Relaxed structures: Fm-3m TiC(100) on Fm-3m MgO(100)

5 cells of TiC(100) on 5 of MgO(100), with [03-1] along [01-3]; the film is strained by −3.3% and −3.3% in the plane and +1.7% along its normal. The learned potential PET-MAD placed the film on the substrate, for up to three pairs of terminations. DFT then relaxed up to 6 Å on each side of the interface, with the rest of the substrate held and the rest of the film rigid, and the same atoms of each slab alone.

The interface (30 C, 45 Mg, 45 O and 30 Ti atoms), relaxed in r2SCAN+rVV10:
150
Lattice="2.9591 5.9181 0 -5.9181 2.9591 0 0 0 44.8" pbc="T T F"
O -1.482 1.479 7.097
Mg -2.962 2.959 7.113
Mg -0.003 2.959 7.113
O -4.441 4.438 7.097
O -1.482 4.438 7.097
O 1.477 4.438 7.097
Mg -2.962 5.918 7.113
Mg -0.003 5.918 7.113
Mg 2.956 5.918 7.113
O -1.482 7.397 7.097
Mg -1.482 1.479 9.201
O -2.962 2.958 9.22
O -0.003 2.959 9.22
Mg -4.441 4.439 9.201
Mg -1.482 4.439 9.201
Mg 1.477 4.439 9.201
O -2.962 5.918 9.22
O -0.003 5.918 9.22
O 2.956 5.918 9.22
Mg -1.482 7.397 9.201
O -1.481 1.479 11.313
Mg -2.961 2.959 11.295
Mg -0.002 2.959 11.295
O -4.44 4.438 11.313
O -1.481 4.438 11.313
O 1.478 4.438 11.313
Mg -2.961 5.918 11.295
Mg -0.002 5.918 11.295
Mg 2.957 5.918 11.295
O -1.481 7.397 11.313
O 0 0 13.395
Mg -1.48 1.48 13.395
O -2.959 2.959 13.395
O 0 2.959 13.395
Mg -4.439 4.439 13.395
Mg -1.48 4.439 13.395
Mg 1.48 4.439 13.395
O -2.959 5.918 13.395
O 0 5.918 13.395
Mg -1.48 7.398 13.395
Mg 0 0 15.488
O -1.48 1.48 15.488
Mg -2.959 2.959 15.488
Mg 0 2.959 15.488
O -4.439 4.439 15.488
O -1.48 4.439 15.488
O 1.48 4.439 15.488
Mg -2.959 5.918 15.488
Mg 0 5.918 15.488
O -1.48 7.398 15.488
O 0 0 17.58
Mg -1.48 1.48 17.58
O -2.959 2.959 17.58
O 0 2.959 17.58
Mg -4.439 4.439 17.58
Mg -1.48 4.439 17.58
Mg 1.48 4.439 17.58
O -2.959 5.918 17.58
O 0 5.918 17.58
Mg -1.48 7.398 17.58
Mg -0.001 0 19.679
O -1.479 1.477 19.68
Mg -2.958 2.96 19.679
Mg 0 2.959 19.679
O -4.436 4.439 19.68
O -1.482 4.439 19.68
O 1.48 4.441 19.68
Mg -2.959 5.917 19.679
Mg 0.001 5.918 19.679
O -1.479 7.398 19.67
Mg -1.478 7.398 21.747
Mg -1.466 1.486 21.787
O -2.977 2.946 21.783
O 0.001 2.959 21.758
Mg -1.473 4.425 21.787
Mg 1.467 4.433 21.787
Mg -4.444 4.451 21.787
O -2.94 5.931 21.784
O -0.013 5.936 21.783
O -2.945 8.858 21.784
O -1.458 1.476 23.86
Mg -2.974 2.972 23.871
Mg 0.001 2.959 23.943
O -1.483 4.418 23.862
O 1.46 4.443 23.864
O -4.434 4.459 23.862
Mg -2.942 5.906 23.869
Mg 0.013 5.934 23.869
Mg 2.947 5.902 23.87
O -1.477 7.397 24.092
C -4.113 3.549 26.749
C -1.765 5.328 26.749
C 0.61 7.092 26.749
Ti -1.461 7.397 26.692
C -3.53 7.703 26.749
C 0.019 2.958 26.757
Ti -0.289 0.896 26.898
Ti -2.043 3.268 26.896
Ti 0.329 5.021 26.896
Ti -3.836 5.609 26.899
C -0.274 0.886 28.985
Ti -2.362 1.185 29.017
Ti 0.02 2.959 29.03
C -2.053 3.252 28.984
Ti -4.124 3.536 29.017
C 0.314 5.032 28.984
Ti -1.754 5.34 29.017
C -3.825 5.624 28.985
C -1.46 7.397 28.974
Ti -3.517 7.692 29.017
Ti -0.278 0.887 31.195
C -2.347 1.182 31.178
C 0.02 2.959 31.18
Ti -2.052 3.257 31.195
C -4.122 3.551 31.178
Ti 0.318 5.03 31.195
C -1.756 5.325 31.178
Ti -3.827 5.62 31.195
Ti -1.46 7.397 31.187
C -3.532 7.694 31.178
C -0.275 0.887 33.388
Ti -2.348 1.184 33.374
Ti 0.019 2.959 33.374
C -2.05 3.254 33.388
Ti -4.123 3.551 33.374
C 0.317 5.029 33.388
Ti -1.756 5.326 33.374
C -3.826 5.621 33.388
C -1.459 7.397 33.388
Ti -3.531 7.694 33.374
Ti -0.275 0.888 35.548
Ti -2.051 3.255 35.548
Ti 0.316 5.03 35.548
Ti -3.826 5.622 35.548
Ti -1.459 7.398 35.548
C -2.348 1.183 35.572
C 0.02 2.958 35.572
C -4.123 3.55 35.572
C -1.756 5.325 35.572
C -3.531 7.692 35.572
Ti -2.347 1.183 37.676
Ti 0.021 2.958 37.676
Ti -4.122 3.55 37.676
Ti -1.755 5.325 37.676
Ti -3.53 7.693 37.676
C -0.275 0.887 37.791
C -2.051 3.255 37.791
C 0.317 5.03 37.791
C -3.826 5.622 37.791
C -1.459 7.397 37.791

The strained slab of Fm-3m TiC(100) alone (30 C and 30 Ti atoms), relaxed in r2SCAN+rVV10:
60
Lattice="2.9591 5.9181 0 -5.9181 2.9591 0 0 0 25.6" pbc="T T F"
C -2.342 1.183 7.272
C 0.026 2.959 7.273
C -4.117 3.55 7.272
C -1.75 5.326 7.272
C -3.525 7.693 7.272
Ti -0.27 0.887 7.387
Ti -2.046 3.254 7.387
Ti 0.322 5.03 7.387
Ti -3.821 5.622 7.387
Ti -1.454 7.397 7.387
C -0.27 0.887 9.498
Ti -2.342 1.183 9.538
Ti 0.026 2.959 9.538
C -2.046 3.254 9.498
Ti -4.117 3.55 9.538
C 0.321 5.03 9.498
Ti -1.75 5.326 9.538
C -3.821 5.622 9.498
C -1.454 7.397 9.498
Ti -3.525 7.693 9.538
Ti -0.27 0.887 11.711
C -2.342 1.183 11.693
C 0.026 2.958 11.693
Ti -2.046 3.254 11.711
C -4.117 3.55 11.693
Ti 0.321 5.03 11.712
C -1.75 5.326 11.693
Ti -3.821 5.622 11.711
Ti -1.454 7.397 11.711
C -3.525 7.693 11.693
C -0.269 0.887 13.904
Ti -2.342 1.183 13.889
Ti 0.025 2.959 13.889
C -2.045 3.254 13.904
Ti -4.118 3.551 13.889
C 0.322 5.029 13.904
Ti -1.75 5.326 13.889
C -3.82 5.621 13.904
C -1.453 7.397 13.904
Ti -3.526 7.693 13.889
Ti -0.27 0.887 16.064
C -2.342 1.182 16.088
C 0.025 2.958 16.088
Ti -2.045 3.255 16.064
C -4.118 3.55 16.088
Ti 0.322 5.03 16.064
C -1.75 5.325 16.088
Ti -3.821 5.622 16.064
Ti -1.454 7.397 16.064
C -3.526 7.692 16.088
Ti -2.341 1.182 18.191
Ti 0.026 2.958 18.191
Ti -4.117 3.55 18.191
Ti -1.749 5.325 18.191
Ti -3.525 7.692 18.191
C -0.27 0.887 18.307
C -2.045 3.254 18.307
C 0.322 5.03 18.307
C -3.821 5.622 18.307
C -1.453 7.397 18.307
